Relaxed structures from a DFT study of these cases:
- Hf(NO3)4 adsorbed on a full inhibitor layer of acetic acid (bound by AcOH → C2H3O2* + ½ H2; 7.6 per nm²) on bare Ru(0001)
- the reaction Hf(NO3)4 → HfN4O12* (with its ring open) at a full inhibitor layer of acetic acid (bound by AcOH → C2H3O2* + ½ H2; 7.6 per nm²) on bare Ru(0001)
- the reaction [C2H3O2]* + Hf(NO3)4 → NO3* + [C2H3O2]Hf(NO3)3* at a full inhibitor layer of acetic acid (bound by AcOH → C2H3O2* + ½ H2; 7.6 per nm²) on bare Ru(0001)
- Hf(NO3)4 adsorbed on a full inhibitor layer of acetic acid (bound by AcOH → C2H3O2* + ½ H2; 7.6 per nm²), less one molecule per cell, on bare Ru(0001)
- the reaction Hf(NO3)4 → HfN4O12* (with its ring open) at a full inhibitor layer of acetic acid (bound by AcOH → C2H3O2* + ½ H2; 7.6 per nm²), less one molecule per cell, on bare Ru(0001)

They can include metastable forms and reference structures, such as a clean host or a free molecule. Learned potentials proposed many of the starting structures, and made any amorphous part.

A slab (C24H36O24Ru100), relaxed in r2SCAN+rVV10 with the first 50 atoms held:
184
Lattice="13.485 0 0 -6.7425 11.6784 0 0 0 25" pbc="T T F"
Ru 0 1.557 6
Ru 2.697 1.557 6
Ru 5.394 1.557 6
Ru 8.091 1.557 6
Ru 10.788 1.557 6
Ru -1.349 3.893 6
Ru 1.348 3.893 6
Ru 4.045 3.893 6
Ru 6.742 3.893 6
Ru 9.439 3.893 6
Ru -2.697 6.229 6
Ru 0 6.229 6
Ru 2.697 6.229 6
Ru 5.394 6.229 6
Ru 8.091 6.229 6
Ru -4.046 8.564 6
Ru -1.349 8.564 6
Ru 1.348 8.564 6
Ru 4.045 8.564 6
Ru 6.742 8.564 6
Ru -5.394 10.9 6
Ru -2.697 10.9 6
Ru 0 10.9 6
Ru 2.697 10.9 6
Ru 5.394 10.9 6
Ru 1.348 0.779 8.126
Ru 4.045 0.779 8.126
Ru 6.742 0.779 8.126
Ru 9.439 0.779 8.126
Ru 12.136 0.779 8.126
Ru 0 3.114 8.126
Ru 2.697 3.114 8.126
Ru 5.394 3.114 8.126
Ru 8.091 3.114 8.126
Ru 10.788 3.114 8.126
Ru -1.349 5.45 8.126
Ru 1.348 5.45 8.126
Ru 4.045 5.45 8.126
Ru 6.742 5.45 8.126
Ru 9.439 5.45 8.126
Ru -2.697 7.786 8.126
Ru 0 7.786 8.126
Ru 2.697 7.786 8.126
Ru 5.394 7.786 8.126
Ru 8.091 7.786 8.126
Ru -4.046 10.121 8.126
Ru -1.349 10.121 8.126
Ru 1.348 10.121 8.126
Ru 4.045 10.121 8.126
Ru 6.742 10.121 8.126
Ru 0.003 1.563 10.245
Ru 4.053 3.888 10.248
Ru -2.703 6.227 10.243
Ru 2.688 6.226 10.244
Ru 5.389 6.226 10.247
Ru -4.046 8.557 10.246
Ru 4.047 8.567 10.245
Ru 6.746 8.562 10.249
Ru -5.394 10.898 10.244
Ru 5.395 10.907 10.243
Ru 2.702 1.552 10.255
Ru 5.401 1.552 10.262
Ru 8.088 1.558 10.264
Ru 10.789 1.562 10.261
Ru -1.349 3.891 10.257
Ru 1.351 3.897 10.254
Ru 6.75 3.893 10.266
Ru 9.436 3.887 10.272
Ru -0.002 6.231 10.252
Ru 8.086 6.227 10.254
Ru -1.348 8.567 10.258
Ru 1.351 8.566 10.252
Ru -2.697 10.893 10.26
Ru -0.005 10.899 10.264
Ru 2.698 10.903 10.259
Ru 5.42 7.797 12.248
Ru 1.349 0.738 12.284
Ru 6.774 0.745 12.315
Ru 4.064 0.781 12.302
Ru 9.484 0.791 12.31
Ru 12.138 0.779 12.286
Ru 0.038 3.11 12.297
Ru 2.678 3.118 12.286
Ru 5.392 3.077 12.303
Ru 8.096 3.133 12.325
Ru 10.819 3.144 12.314
Ru -1.372 5.446 12.279
Ru 4.043 5.446 12.273
Ru 1.337 5.482 12.298
Ru 6.681 5.484 12.31
Ru 9.393 5.453 12.303
Ru -2.702 7.79 12.285
Ru 0.026 7.773 12.293
Ru 2.742 7.808 12.288
Ru 8.071 7.791 12.276
Ru -4.095 10.119 12.288
Ru -1.379 10.089 12.319
Ru 1.342 10.131 12.296
Ru 4.072 10.096 12.29
Ru 6.729 10.098 12.253
O 1.302 0.472 14.332
O 12.006 0.753 14.33
O 5.311 2.849 14.349
O 2.501 3.11 14.333
O -1.442 5.337 14.319
O 9.135 5.39 14.347
O 4.128 5.455 14.301
O 0.18 7.639 14.338
O -2.686 7.925 14.316
O -4.417 10.165 14.34
O 6.944 0.535 14.367
O 9.764 0.824 14.364
O 4.177 0.911 14.36
O 0.265 3.068 14.355
O 8.14 3.376 14.371
O 11.009 3.354 14.394
O 6.354 5.632 14.37
O 1.302 5.7 14.356
O 3.045 7.938 14.351
O 4.23 9.834 14.351
O -1.567 9.87 14.381
O 1.3 10.26 14.352
C 10.897 0.817 14.928
C 4.772 1.867 14.935
C 1.389 3.031 14.926
C -1.914 4.345 14.938
C 8.548 4.429 14.942
C 5.221 5.497 14.935
C 0.797 6.706 14.926
C 3.728 8.827 14.938
C -2.182 8.91 14.929
C -4.997 11.127 14.93
C 0.776 11.246 14.942
C 10.925 0.873 16.424
C 4.861 1.841 16.429
C 1.432 2.891 16.416
C -1.764 4.39 16.427
C 8.348 4.562 16.416
C 5.158 5.406 16.415
C 0.914 6.814 16.415
C 4.034 8.654 16.389
C -2.339 8.903 16.416
C -5.209 11.011 16.398
C 0.819 11.258 16.438
H 5.118 8.498 16.509
H 7.79 5.477 16.623
H -5.572 9.995 16.633
H 0.827 0.087 16.737
H 5.904 1.964 16.719
H 2.166 2.134 16.681
H -0.7 4.358 16.656
H 5.641 4.481 16.726
H 4.12 5.4 16.743
H 1.083 7.856 16.685
H -3.333 8.531 16.666
H 7.82 0.577 16.791
H 4.47 0.905 16.823
H 11.887 1.248 16.763
H 10.111 1.498 16.788
H 0.46 2.607 16.808
H 4.303 2.681 16.841
H 7.819 3.696 16.81
H -2.149 5.341 16.794
H 1.726 6.191 16.781
H 3.499 7.804 16.801
H -1.596 8.226 16.843
H -2.187 9.898 16.829
H 1.535 10.527 16.806
H -0.174 11.007 16.816
H 4.051 11.543 16.818
H 11.22 3.56 16.915
H 1.75 3.839 16.857
H 9.302 4.667 16.925
H 5.723 6.208 16.903
H -0.021 6.491 16.874
H 3.776 9.557 16.942
H -4.255 11.151 16.912
O 7.225 8.179 17.005
C 7.434 7.705 18.161
O 6.9 6.674 18.622
H -4.692 9.356 18.647
C 8.432 8.421 19.074
H -4.204 7.758 19.26
H 7.967 8.616 20.041

A slab (C24H36O24Ru100), relaxed in r2SCAN+rVV10 with the first 50 atoms held:
184
Lattice="13.485 0 0 -6.7425 11.6784 0 0 0 25" pbc="T T F"
Ru 0 1.557 6
Ru 2.697 1.557 6
Ru 5.394 1.557 6
Ru 8.091 1.557 6
Ru 10.788 1.557 6
Ru -1.349 3.893 6
Ru 1.348 3.893 6
Ru 4.045 3.893 6
Ru 6.742 3.893 6
Ru 9.439 3.893 6
Ru -2.697 6.229 6
Ru 0 6.229 6
Ru 2.697 6.229 6
Ru 5.394 6.229 6
Ru 8.091 6.229 6
Ru -4.046 8.564 6
Ru -1.349 8.564 6
Ru 1.348 8.564 6
Ru 4.045 8.564 6
Ru 6.742 8.564 6
Ru -5.394 10.9 6
Ru -2.697 10.9 6
Ru 0 10.9 6
Ru 2.697 10.9 6
Ru 5.394 10.9 6
Ru 1.348 0.779 8.126
Ru 4.045 0.779 8.126
Ru 6.742 0.779 8.126
Ru 9.439 0.779 8.126
Ru 12.136 0.779 8.126
Ru 0 3.114 8.126
Ru 2.697 3.114 8.126
Ru 5.394 3.114 8.126
Ru 8.091 3.114 8.126
Ru 10.788 3.114 8.126
Ru -1.349 5.45 8.126
Ru 1.348 5.45 8.126
Ru 4.045 5.45 8.126
Ru 6.742 5.45 8.126
Ru 9.439 5.45 8.126
Ru -2.697 7.786 8.126
Ru 0 7.786 8.126
Ru 2.697 7.786 8.126
Ru 5.394 7.786 8.126
Ru 8.091 7.786 8.126
Ru -4.046 10.121 8.126
Ru -1.349 10.121 8.126
Ru 1.348 10.121 8.126
Ru 4.045 10.121 8.126
Ru 6.742 10.121 8.126
Ru 0.005 1.564 10.243
Ru -2.704 6.227 10.247
Ru 2.69 6.225 10.247
Ru 5.388 6.225 10.249
Ru -4.046 8.557 10.249
Ru 4.047 8.565 10.245
Ru 6.747 8.562 10.248
Ru -5.394 10.899 10.245
Ru 5.396 10.906 10.24
Ru 2.703 1.554 10.256
Ru 5.399 1.552 10.261
Ru 8.09 1.553 10.258
Ru 10.788 1.561 10.261
Ru -1.35 3.892 10.257
Ru 1.351 3.898 10.255
Ru 4.052 3.89 10.251
Ru 6.747 3.894 10.258
Ru 9.439 3.888 10.268
Ru -0.003 6.231 10.253
Ru 8.088 6.227 10.255
Ru -1.35 8.567 10.258
Ru 1.352 8.567 10.253
Ru -2.699 10.894 10.261
Ru -0.005 10.897 10.262
Ru 2.698 10.903 10.261
Ru 5.421 7.797 12.249
Ru 1.351 0.742 12.284
Ru 6.772 0.746 12.307
Ru 4.066 0.785 12.305
Ru 9.487 0.79 12.317
Ru 12.14 0.778 12.278
Ru 0.036 3.111 12.296
Ru 2.676 3.122 12.289
Ru 5.392 3.082 12.3
Ru 8.095 3.122 12.3
Ru 10.82 3.142 12.316
Ru -1.373 5.445 12.283
Ru 4.047 5.449 12.285
Ru 9.391 5.445 12.311
Ru 1.337 5.484 12.301
Ru 6.687 5.481 12.306
Ru -2.704 7.791 12.292
Ru 0.024 7.775 12.29
Ru 2.741 7.809 12.291
Ru 8.073 7.79 12.278
Ru -4.096 10.121 12.292
Ru -1.382 10.09 12.315
Ru 1.34 10.134 12.3
Ru 4.072 10.093 12.286
Ru 6.73 10.097 12.252
O 1.312 0.489 14.333
O 12.028 0.736 14.311
O 5.304 2.876 14.346
O 2.489 3.132 14.339
O 8.124 3.305 14.32
O -1.457 5.339 14.321
O 4.16 5.491 14.324
O 0.167 7.645 14.331
O -2.679 7.934 14.326
O 4.209 9.839 14.344
O -4.437 10.165 14.346
O 6.93 0.551 14.354
O 9.787 0.808 14.385
O 4.175 0.934 14.366
O 0.253 3.082 14.353
O 11.008 3.348 14.395
O 9.119 5.317 14.36
O 6.389 5.646 14.364
O 1.294 5.709 14.361
O 3.007 7.956 14.358
O -1.568 9.883 14.364
O 1.281 10.273 14.362
C 10.926 0.77 14.93
C 4.751 1.904 14.935
C 1.375 3.069 14.929
C 8.54 4.338 14.926
C -1.949 4.359 14.943
C 5.259 5.579 14.941
C 0.776 6.712 14.926
C -2.161 8.916 14.933
C 3.651 8.87 14.945
C -5.026 11.127 14.928
C 0.738 11.255 14.941
C 11.027 0.75 16.423
C 4.798 1.92 16.432
C 1.406 2.978 16.423
C 8.359 4.35 16.405
C -1.898 4.457 16.436
C 5.22 5.655 16.429
C 0.865 6.824 16.416
C 3.826 8.801 16.426
C -2.24 8.919 16.424
C -5.318 10.985 16.381
C 0.716 11.27 16.437
H 7.534 10.099 16.526
H 7.409 3.871 16.63
H 11.759 1.495 16.731
H 5.841 1.979 16.746
H 2.077 2.173 16.715
H -0.864 4.619 16.735
H 1.081 7.858 16.68
H 4.894 8.779 16.674
H 4.67 11.455 16.731
H 0.923 0.191 16.763
H 7.76 0.576 16.795
H 4.332 1.029 16.848
H 0.414 2.793 16.823
H 4.291 2.814 16.795
H 1.806 3.91 16.828
H 5.648 4.745 16.846
H -2.487 5.321 16.753
H 8.414 5.363 16.815
H 4.19 5.752 16.765
H 1.636 6.165 16.809
H 5.841 6.497 16.77
H 3.347 7.918 16.834
H -3.061 8.291 16.777
H -1.297 8.531 16.815
H -2.347 9.943 16.781
H 1.364 10.499 16.845
H -0.308 11.087 16.766
H 10.066 0.941 16.894
H 11.209 3.559 16.914
H 9.134 3.727 16.853
H -0.099 6.563 16.854
H 3.397 9.694 16.882
H -4.4 10.792 16.937
O 6.842 8.213 17.298
O 8.778 7.172 17.749
C 7.892 8.028 17.977
C 8.099 8.922 19.201
H 7.473 9.813 19.161
H -4.334 9.197 19.303
H 7.83 8.353 20.094

A slab (C24H36HfN4O36Ru100), relaxed in r2SCAN+rVV10 with the first 50 atoms held:
201
Lattice="13.485 0 0 -6.7425 11.6784 0 0 0 30" pbc="T T F"
Ru 0 1.557 6
Ru 2.697 1.557 6
Ru 5.394 1.557 6
Ru 8.091 1.557 6
Ru 10.788 1.557 6
Ru -1.349 3.893 6
Ru 1.348 3.893 6
Ru 4.045 3.893 6
Ru 6.742 3.893 6
Ru 9.439 3.893 6
Ru -2.697 6.229 6
Ru 0 6.229 6
Ru 2.697 6.229 6
Ru 5.394 6.229 6
Ru 8.091 6.229 6
Ru -4.046 8.564 6
Ru -1.349 8.564 6
Ru 1.348 8.564 6
Ru 4.045 8.564 6
Ru 6.742 8.564 6
Ru -5.394 10.9 6
Ru -2.697 10.9 6
Ru 0 10.9 6
Ru 2.697 10.9 6
Ru 5.394 10.9 6
Ru 1.348 0.779 8.126
Ru 4.045 0.779 8.126
Ru 6.742 0.779 8.126
Ru 9.439 0.779 8.126
Ru 12.136 0.779 8.126
Ru 0 3.114 8.126
Ru 2.697 3.114 8.126
Ru 5.394 3.114 8.126
Ru 8.091 3.114 8.126
Ru 10.788 3.114 8.126
Ru -1.349 5.45 8.126
Ru 1.348 5.45 8.126
Ru 4.045 5.45 8.126
Ru 6.742 5.45 8.126
Ru 9.439 5.45 8.126
Ru -2.697 7.786 8.126
Ru 0 7.786 8.126
Ru 2.697 7.786 8.126
Ru 5.394 7.786 8.126
Ru 8.091 7.786 8.126
Ru -4.046 10.121 8.126
Ru -1.349 10.121 8.126
Ru 1.348 10.121 8.126
Ru 4.045 10.121 8.126
Ru 6.742 10.121 8.126
Ru 0.004 1.56 10.249
Ru 4.049 3.892 10.249
Ru -2.701 6.227 10.247
Ru 2.691 6.224 10.246
Ru -4.043 8.559 10.247
Ru 1.35 8.567 10.249
Ru 6.747 8.563 10.247
Ru 5.395 10.906 10.247
Ru 2.702 1.555 10.259
Ru 5.398 1.552 10.257
Ru 8.088 1.555 10.254
Ru 10.79 1.56 10.259
Ru -1.348 3.892 10.257
Ru 1.351 3.896 10.253
Ru 6.749 3.894 10.254
Ru 9.441 3.888 10.264
Ru -0.003 6.229 10.252
Ru 5.387 6.228 10.255
Ru 8.086 6.224 10.251
Ru -1.35 8.565 10.256
Ru 4.051 8.563 10.251
Ru -5.397 10.901 10.251
Ru -2.699 10.896 10.258
Ru -0.007 10.899 10.258
Ru 2.695 10.903 10.255
Ru 1.36 0.748 12.293
Ru 4.072 0.787 12.306
Ru 6.769 0.752 12.302
Ru 9.478 0.794 12.303
Ru 12.132 0.78 12.29
Ru 0.038 3.109 12.294
Ru 2.678 3.127 12.292
Ru 5.394 3.082 12.286
Ru 8.101 3.12 12.297
Ru 10.821 3.14 12.308
Ru -1.371 5.444 12.284
Ru 4.044 5.449 12.285
Ru 9.395 5.447 12.303
Ru 1.336 5.48 12.298
Ru 6.69 5.451 12.303
Ru -2.701 7.79 12.293
Ru 0.023 7.772 12.289
Ru 2.725 7.805 12.281
Ru 5.438 7.805 12.283
Ru 8.107 7.775 12.258
Ru -4.075 10.132 12.29
Ru -1.377 10.088 12.308
Ru 1.327 10.137 12.29
Ru 4.029 10.107 12.284
Ru 6.727 10.098 12.281
O 1.422 0.538 14.348
O 11.981 0.755 14.332
O 5.319 2.891 14.326
O 0.258 3.072 14.347
O 8.17 3.292 14.334
O -1.454 5.331 14.33
O 4.162 5.493 14.326
O 0.144 7.62 14.336
O -2.676 7.941 14.337
O 2.879 7.967 14.34
O 6.907 0.564 14.358
O 4.201 0.948 14.384
O 9.736 0.851 14.357
O 2.495 3.145 14.351
O 11.012 3.341 14.39
O 9.129 5.328 14.363
O 6.398 5.416 14.377
O 1.285 5.692 14.358
O 5.777 7.918 14.378
O -1.523 9.867 14.359
O 3.934 9.936 14.351
O 6.662 9.929 14.378
O -4.212 10.275 14.352
O 1.217 10.268 14.35
C 10.867 0.819 14.923
C 4.776 1.927 14.932
C 1.377 3.061 14.93
C -1.922 4.334 14.942
C 8.576 4.332 14.921
C 5.265 5.473 14.936
C 0.758 6.688 14.926
C -2.131 8.916 14.931
C 3.409 8.944 14.931
C -4.799 11.23 14.938
C 0.662 11.238 14.936
N 6.347 8.873 15.003
O 6.572 8.768 16.198
C 10.891 0.845 16.419
C 4.847 1.995 16.429
C 1.381 2.958 16.425
C -1.81 4.378 16.436
C 8.427 4.351 16.409
C 5.208 5.59 16.429
C 0.843 6.779 16.419
C -2.192 8.927 16.425
C 3.461 8.913 16.427
C -4.91 11.178 16.43
C 0.604 11.2 16.433
H 5.887 2.151 16.716
H 2.176 2.292 16.745
H 7.48 3.886 16.67
H -0.763 4.51 16.695
H 5.702 6.52 16.719
H 1 7.815 16.712
H -5.862 11.614 16.727
H 8.192 0.087 16.832
H 11.858 1.19 16.775
H 10.086 1.478 16.792
H 0.426 2.586 16.787
H 4.271 2.855 16.769
H 1.575 3.946 16.848
H -2.364 5.241 16.813
H 8.495 5.366 16.793
H 4.171 5.601 16.761
H 1.654 6.162 16.799
H 3.402 7.891 16.788
H -3.041 8.349 16.784
H -1.278 8.472 16.811
H 4.378 9.375 16.783
H 2.613 9.474 16.821
H -2.24 9.952 16.788
H -4.839 10.152 16.781
H 0.656 10.173 16.788
H 3.994 11.51 16.791
H -0.315 11.659 16.783
H 2.64 0.088 16.87
H 4.466 1.088 16.892
H 11.31 3.465 16.896
H 9.218 3.747 16.852
H 5.734 4.762 16.897
H -0.101 6.45 16.855
O 9.265 7.087 18.524
O 5.899 10.515 18.681
O -0.161 0.918 18.905
H 8.143 4.872 19.21
H 6.564 5.705 19.166
C 8.253 7.004 19.165
O 4.666 7.95 19.211
N 6.437 11.493 19.334
O 2.504 8.263 19.463
C 7.579 5.727 19.57
O 7.61 8.106 19.613
N 3.632 8.532 19.744
Hf 6.125 9.094 20.355
O 6.803 11.135 20.536
O 3.969 9.438 20.607
H 7.486 5.687 20.656
O 5.72 7.438 21.777
O 6.533 9.313 22.452
N 6.131 8.114 22.797
O 6.15 7.713 23.914

A slab (C24H36HfN4O36Ru100), relaxed in r2SCAN+rVV10 with the first 50 atoms held:
201
Lattice="13.485 0 0 -6.7425 11.6784 0 0 0 30" pbc="T T F"
Ru 0 1.557 6
Ru 2.697 1.557 6
Ru 5.394 1.557 6
Ru 8.091 1.557 6
Ru 10.788 1.557 6
Ru -1.349 3.893 6
Ru 1.348 3.893 6
Ru 4.045 3.893 6
Ru 6.742 3.893 6
Ru 9.439 3.893 6
Ru -2.697 6.229 6
Ru 0 6.229 6
Ru 2.697 6.229 6
Ru 5.394 6.229 6
Ru 8.091 6.229 6
Ru -4.046 8.564 6
Ru -1.349 8.564 6
Ru 1.348 8.564 6
Ru 4.045 8.564 6
Ru 6.742 8.564 6
Ru -5.394 10.9 6
Ru -2.697 10.9 6
Ru 0 10.9 6
Ru 2.697 10.9 6
Ru 5.394 10.9 6
Ru 1.348 0.779 8.126
Ru 4.045 0.779 8.126
Ru 6.742 0.779 8.126
Ru 9.439 0.779 8.126
Ru 12.136 0.779 8.126
Ru 0 3.114 8.126
Ru 2.697 3.114 8.126
Ru 5.394 3.114 8.126
Ru 8.091 3.114 8.126
Ru 10.788 3.114 8.126
Ru -1.349 5.45 8.126
Ru 1.348 5.45 8.126
Ru 4.045 5.45 8.126
Ru 6.742 5.45 8.126
Ru 9.439 5.45 8.126
Ru -2.697 7.786 8.126
Ru 0 7.786 8.126
Ru 2.697 7.786 8.126
Ru 5.394 7.786 8.126
Ru 8.091 7.786 8.126
Ru -4.046 10.121 8.126
Ru -1.349 10.121 8.126
Ru 1.348 10.121 8.126
Ru 4.045 10.121 8.126
Ru 6.742 10.121 8.126
Ru 0.002 1.565 10.245
Ru -2.706 6.227 10.249
Ru 2.691 6.226 10.248
Ru -4.04 8.556 10.248
Ru 6.747 8.565 10.245
Ru -5.393 10.902 10.246
Ru 5.391 10.907 10.24
Ru 2.701 1.556 10.257
Ru 5.396 1.552 10.26
Ru 8.087 1.553 10.254
Ru 10.79 1.562 10.258
Ru -1.349 3.892 10.256
Ru 1.35 3.898 10.254
Ru 4.051 3.891 10.25
Ru 6.744 3.89 10.26
Ru 9.439 3.887 10.265
Ru -0.002 6.23 10.253
Ru 5.389 6.232 10.259
Ru 8.087 6.221 10.256
Ru -1.347 8.564 10.256
Ru 1.353 8.565 10.253
Ru 4.051 8.561 10.255
Ru -2.699 10.896 10.258
Ru -0.007 10.898 10.259
Ru 2.697 10.901 10.255
Ru 6.73 10.131 12.241
Ru 1.348 0.749 12.284
Ru 6.767 0.747 12.302
Ru 4.059 0.781 12.303
Ru 9.478 0.791 12.299
Ru 12.133 0.777 12.288
Ru 0.036 3.113 12.293
Ru 2.678 3.126 12.29
Ru 5.387 3.074 12.297
Ru 8.097 3.111 12.296
Ru 10.819 3.14 12.309
Ru -1.371 5.445 12.282
Ru 4.044 5.449 12.282
Ru 6.686 5.44 12.31
Ru 9.397 5.431 12.31
Ru 1.337 5.483 12.301
Ru -2.692 7.79 12.291
Ru 0.027 7.773 12.291
Ru 2.735 7.807 12.291
Ru 5.453 7.811 12.293
Ru 8.088 7.784 12.281
Ru -4.085 10.131 12.286
Ru -1.379 10.091 12.307
Ru 1.332 10.136 12.293
Ru 4.046 10.106 12.283
O 1.303 0.507 14.348
O 11.981 0.739 14.339
O 9.737 0.847 14.348
O 5.294 2.849 14.347
O 0.254 3.078 14.349
O 2.49 3.124 14.35
O 8.151 3.251 14.335
O -1.449 5.331 14.328
O 4.132 5.459 14.319
O 0.164 7.639 14.339
O -2.644 7.929 14.333
O 2.955 7.975 14.349
O 4.008 9.946 14.34
O 6.906 0.556 14.354
O 4.16 0.912 14.374
O 11.025 3.335 14.393
O 9.138 5.271 14.374
O 6.367 5.414 14.403
O 1.294 5.704 14.365
O 8.023 7.788 14.362
O 5.835 8.053 14.401
O -1.55 9.89 14.365
O -4.359 10.23 14.355
O 1.239 10.271 14.357
C 10.862 0.811 14.922
C 4.747 1.877 14.938
C 1.372 3.049 14.93
C -1.905 4.328 14.939
C 8.566 4.285 14.925
C 5.222 5.416 14.947
C 0.777 6.707 14.93
C -2.133 8.918 14.927
C 3.53 8.936 14.931
C -4.958 11.178 14.936
C 0.69 11.247 14.938
N 6.955 7.958 15.01
O 6.985 8.053 16.232
C 10.862 0.839 16.418
C 4.819 1.893 16.435
C 1.381 2.925 16.423
C 8.393 4.315 16.413
C -1.771 4.374 16.432
C 5.128 5.43 16.444
C 0.874 6.818 16.422
C -2.212 8.935 16.424
C 3.689 8.871 16.416
C -5.146 11.084 16.421
C 0.642 11.241 16.434
H 5.863 1.996 16.732
H 2.156 2.227 16.726
H 7.544 3.693 16.685
H -0.723 4.528 16.676
H 4.089 5.31 16.744
H 8.251 5.341 16.746
H 1.115 7.846 16.689
H 4.676 9.239 16.692
H -5.105 10.045 16.74
H -6.099 11.533 16.698
H 7.912 0.437 16.818
H 11.838 1.134 16.795
H 10.084 1.516 16.771
H 0.418 2.581 16.789
H 4.275 2.758 16.812
H -2.331 5.231 16.809
H 1.634 6.146 16.813
H 5.51 6.38 16.823
H 3.563 7.853 16.774
H -2.93 8.193 16.767
H -1.226 8.715 16.835
H -2.503 9.929 16.762
H 1.08 10.334 16.841
H -0.397 11.306 16.753
H 3.898 11.516 16.787
H 4.405 0.981 16.86
H 11.369 3.457 16.901
H 1.617 3.898 16.862
H 9.279 3.904 16.893
H 5.734 4.634 16.869
H -0.093 6.576 16.864
H 2.938 9.499 16.894
H -4.351 11.643 16.92
H 8.156 7.321 18.075
O 5.61 10.7 18.757
O -0.208 1.006 18.95
H 7.63 6.002 19.109
C 7.989 7.031 19.117
O 5.722 7.821 19.279
N 12.84 0.011 19.447
O 3.283 8.989 19.475
O 1.493 10.25 19.623
H 8.909 7.125 19.687
C 6.937 7.919 19.659
N 2.617 9.998 19.935
O 7.202 8.835 20.514
Hf 5.14 9.483 20.526
O 6.051 11.479 20.714
O 3.318 10.71 20.76
O 4.501 7.928 21.918
O 5.35 9.751 22.68
N 4.853 8.594 22.98
O 4.729 8.187 24.087
